Relaxed point defects in Sr2Cl2CN2 (C2/m)

Each is one defect in a periodic cell, named by the atoms that it adds and removes. Nearby atoms may have rearranged, and its site needn't be the most stable one. Unless it was free, the lattice is the bulk crystal's, which may come from another functional.

One N vacancy (C8Cl16N15Sr16, charge +1), relaxed in r2SCAN:
55
Lattice="0.8627 8.5299 -7.2282 -0.8627 8.5299 7.2282 8.7867 0 7.0335" pbc="T T T"
Cl 3.755 8.53 -2.573
Sr 1.948 6.287 -1.762
Sr 6.745 8.531 -1.787
Sr 1.946 10.774 -1.76
N 5.911 6.406 -0.509
N 5.912 10.655 -0.508
N 1.148 4.255 -0.418
N 1.148 12.804 -0.417
C 9.632 8.53 -0.189
C 4.746 6.439 -0.113
C 0.288 8.541 -0.057
C 4.747 10.622 -0.113
N 8.465 8.53 0.207
N 3.574 6.467 0.283
N 3.575 10.595 0.284
Sr 7.678 6.411 1.477
Sr 7.677 10.648 1.477
Sr 2.872 4.27 1.579
Sr 2.873 12.788 1.579
Sr 2.876 8.531 1.696
Cl 5.768 4.288 2.424
Cl 5.744 8.531 2.411
Cl 5.767 12.774 2.423
Cl 0.948 2.156 2.492
Cl 0.943 6.403 2.534
Cl 0.944 10.661 2.535
Cl 0.95 14.905 2.491
Cl 7.815 2.14 4.543
Cl 7.847 6.411 4.51
Cl 7.845 10.65 4.51
Cl 7.815 14.918 4.543
Cl 3.003 4.291 4.619
Cl 3.024 8.53 4.646
Cl 3.006 12.768 4.618
Sr 5.91 8.531 5.384
Sr 5.9 4.272 5.459
Sr 5.9 12.79 5.459
Sr 1.086 6.417 5.564
Sr 1.087 10.645 5.564
N 5.175 6.447 6.748
N 5.176 10.611 6.748
N 0.287 8.53 6.838
C 8.776 4.259 7.036
C 8.776 12.801 7.037
C 4.006 6.428 7.149
C 4.006 10.632 7.149
N 7.957 8.526 7.343
N 7.618 4.263 7.457
N 2.842 6.406 7.549
N 2.843 10.655 7.549
N 7.618 12.798 7.458
Sr 6.828 6.33 8.78
Sr 2.007 8.529 8.831
Sr 6.828 10.727 8.78
Cl 4.954 8.53 9.641

One N vacancy (C8Cl16N15Sr16, charge -1, atomic moments summing to 0.8 μB), loosely relaxed in r2SCAN:
55
Lattice="0.8627 8.5299 -7.2282 -0.8627 8.5299 7.2282 8.7867 0 7.0335" pbc="T T T"
Cl 3.797 8.523 -2.575
Sr 6.736 8.528 -1.801
Sr 1.788 6.487 -1.596
Sr 1.707 10.531 -1.562
N 5.903 6.426 -0.489
N 5.901 10.631 -0.509
N 1.151 4.264 -0.367
N 1.153 12.844 -0.39
C 9.635 8.52 -0.197
C 0.221 8.829 -0.187
C 4.745 6.447 -0.064
C 4.744 10.623 -0.079
N 8.466 8.516 0.194
N 3.588 6.463 0.361
N 3.592 10.619 0.355
Sr 7.658 6.375 1.472
Sr 7.649 10.657 1.455
Sr 2.898 4.232 1.612
Sr 2.88 12.84 1.582
Sr 2.68 8.561 1.658
Cl 5.789 4.165 2.37
Cl 5.721 12.858 2.375
Cl 0.939 2.103 2.503
Cl 5.776 8.508 2.451
Cl 0.938 14.959 2.522
Cl 0.963 6.288 2.569
Cl 0.997 10.815 2.659
Cl 7.821 6.176 4.431
Cl 7.764 10.929 4.359
Cl 7.83 2.099 4.518
Cl 7.809 14.939 4.532
Cl 2.975 4.191 4.643
Cl 3.011 8.541 4.622
Cl 2.968 12.902 4.671
Sr 5.849 4.227 5.427
Sr 1.117 6.394 5.541
Sr 6.307 8.521 5.462
Sr 5.838 12.816 5.455
Sr 1.116 10.676 5.598
N 5.165 6.45 6.669
N 5.208 10.57 6.706
N 0.291 8.525 6.834
C 8.764 4.247 7.045
C 8.771 12.823 7.031
C 4.009 6.446 7.093
C 4.048 10.601 7.121
N 7.592 4.236 7.421
N 7.6 12.811 7.42
N 2.849 6.432 7.52
N 8.006 8.316 7.461
N 2.884 10.643 7.533
Sr 7.053 10.532 8.604
Sr 6.886 6.429 8.69
Sr 2.022 8.535 8.829
Cl 4.943 8.548 9.637

One N vacancy (C8Cl16N15Sr16, charge -3), loosely relaxed in r2SCAN:
55
Lattice="0.8627 8.5299 -7.2282 -0.8627 8.5299 7.2282 8.7867 0 7.0335" pbc="T T T"
Cl 3.812 8.517 -2.615
Sr 6.684 8.535 -1.771
Sr 1.662 10.57 -1.585
Sr 1.562 6.699 -1.454
N 5.812 6.458 -0.422
C 0.28 8.944 -0.386
N 5.844 10.598 -0.438
N 1.156 12.9 -0.354
N 1.155 4.268 -0.339
C 9.633 8.514 -0.174
C 4.645 6.514 -0.012
C 4.681 10.581 0
N 8.46 8.499 0.197
N 3.484 6.549 0.397
N 3.534 10.58 0.433
Sr 7.642 6.357 1.482
Sr 1.982 8.521 1.546
Sr 7.635 10.639 1.458
Sr 2.949 4.233 1.58
Sr 2.888 12.844 1.585
Cl 0.997 2.085 2.428
Cl 5.762 4.143 2.358
Cl 5.701 12.927 2.354
Cl 0.958 14.995 2.515
Cl 5.951 8.5 2.589
Cl 0.911 5.938 2.747
Cl 0.889 11.036 2.734
Cl 7.819 11.185 4.247
Cl 7.839 5.985 4.374
Cl 2.786 8.568 4.47
Cl 7.79 2.067 4.606
Cl 7.764 14.987 4.591
Cl 3.021 4.151 4.683
Cl 2.969 12.931 4.706
Sr 5.826 4.201 5.469
Sr 6.743 8.522 5.481
Sr 5.803 12.84 5.47
Sr 1.128 6.411 5.589
Sr 1.091 10.694 5.609
N 5.216 6.48 6.639
N 5.259 10.517 6.629
N 0.295 8.529 6.876
C 8.764 12.845 7.032
C 8.764 4.236 7.057
C 4.066 6.473 7.067
C 4.106 10.554 7.055
N 7.586 4.189 7.415
N 7.584 12.825 7.392
N 2.902 6.451 7.499
N 8.373 8.052 7.475
N 2.944 10.613 7.479
Sr 7.283 10.338 8.343
Sr 7.022 6.474 8.642
Sr 2.089 8.524 8.821
Cl 5.01 8.577 9.628

One N vacancy (C8Cl16N15Sr16, charge -2, atomic moments summing to 0.5 μB), relaxed in r2SCAN:
55
Lattice="0.8627 8.5299 -7.2282 -0.8627 8.5299 7.2282 8.7867 0 7.0335" pbc="T T T"
Cl 3.806 8.526 -2.598
Sr 6.705 8.532 -1.792
Sr 1.693 6.567 -1.574
Sr 1.682 10.567 -1.58
N 5.852 10.604 -0.454
N 5.828 6.453 -0.434
N 1.159 12.891 -0.372
N 1.152 4.266 -0.348
C 0.236 8.931 -0.264
C 9.634 8.516 -0.184
C 4.663 6.512 -0.026
C 4.691 10.578 -0.024
N 8.461 8.505 0.192
N 3.501 6.552 0.382
N 3.539 10.569 0.405
Sr 7.641 6.372 1.48
Sr 7.641 10.633 1.458
Sr 2.942 4.233 1.589
Sr 2.189 8.581 1.558
Sr 2.894 12.855 1.573
Cl 5.788 4.13 2.352
Cl 5.71 12.887 2.364
Cl 0.973 2.104 2.457
Cl 0.952 14.977 2.514
Cl 5.888 8.497 2.561
Cl 0.934 6.08 2.661
Cl 0.948 10.999 2.731
Cl 7.791 11.063 4.322
Cl 7.834 6.036 4.393
Cl 7.81 2.07 4.546
Cl 2.852 8.563 4.495
Cl 7.778 14.955 4.568
Cl 3.003 4.166 4.668
Cl 2.967 12.95 4.706
Sr 5.838 4.191 5.449
Sr 6.605 8.502 5.479
Sr 5.807 12.833 5.484
Sr 1.124 6.416 5.56
Sr 1.103 10.682 5.614
N 5.208 6.482 6.629
N 5.262 10.509 6.657
N 0.295 8.528 6.863
C 8.772 12.845 7.032
C 8.761 4.232 7.052
C 4.055 6.475 7.058
C 4.104 10.555 7.076
N 7.585 4.193 7.416
N 7.596 12.83 7.406
N 2.896 6.451 7.492
N 8.236 8.136 7.497
N 2.942 10.622 7.493
Sr 7.198 10.425 8.483
Sr 6.943 6.453 8.674
Sr 2.068 8.537 8.831
Cl 4.978 8.552 9.626

One N vacancy (C8Cl16N15Sr16, atomic moments summing to 0.4 μB), relaxed in r2SCAN:
55
Lattice="0.8627 8.5299 -7.2282 -0.8627 8.5299 7.2282 8.7867 0 7.0335" pbc="T T T"
Cl 3.827 8.525 -2.596
Sr 6.756 8.525 -1.806
Sr 1.925 6.352 -1.704
Sr 1.8 10.613 -1.613
N 5.928 6.407 -0.508
N 5.918 10.64 -0.519
N 1.16 4.253 -0.389
N 1.16 12.826 -0.4
C 9.639 8.516 -0.191
C 4.769 6.421 -0.093
C 4.758 10.619 -0.106
C 0.129 8.997 -0.035
N 8.47 8.516 0.201
N 3.606 6.432 0.324
N 3.597 10.602 0.313
Sr 7.667 6.394 1.485
Sr 7.66 10.644 1.46
Sr 2.885 4.247 1.619
Sr 2.795 8.54 1.635
Sr 2.885 12.8 1.583
Cl 5.788 4.224 2.404
Cl 5.734 8.513 2.412
Cl 5.768 12.82 2.389
Cl 0.931 2.12 2.528
Cl 0.953 6.376 2.527
Cl 0.947 14.919 2.51
Cl 1.004 10.736 2.645
Cl 7.763 10.705 4.424
Cl 7.836 2.119 4.523
Cl 7.835 6.363 4.498
Cl 7.831 14.924 4.513
Cl 2.974 4.21 4.642
Cl 3.035 8.516 4.644
Cl 3.02 12.814 4.643
Sr 5.884 4.244 5.424
Sr 5.97 8.517 5.421
Sr 5.893 12.802 5.445
Sr 1.104 6.392 5.555
Sr 1.109 10.654 5.594
N 5.15 6.417 6.706
N 5.173 10.618 6.73
N 0.296 8.516 6.84
C 8.779 4.247 7.037
C 8.782 12.823 7.033
C 3.99 6.416 7.127
C 4.014 10.634 7.15
N 7.611 4.244 7.43
N 7.905 8.42 7.37
N 7.616 12.83 7.433
N 2.833 6.412 7.547
N 2.853 10.653 7.565
Sr 6.857 6.386 8.7
Sr 6.966 10.645 8.67
Sr 2.015 8.525 8.841
Cl 4.957 8.543 9.617
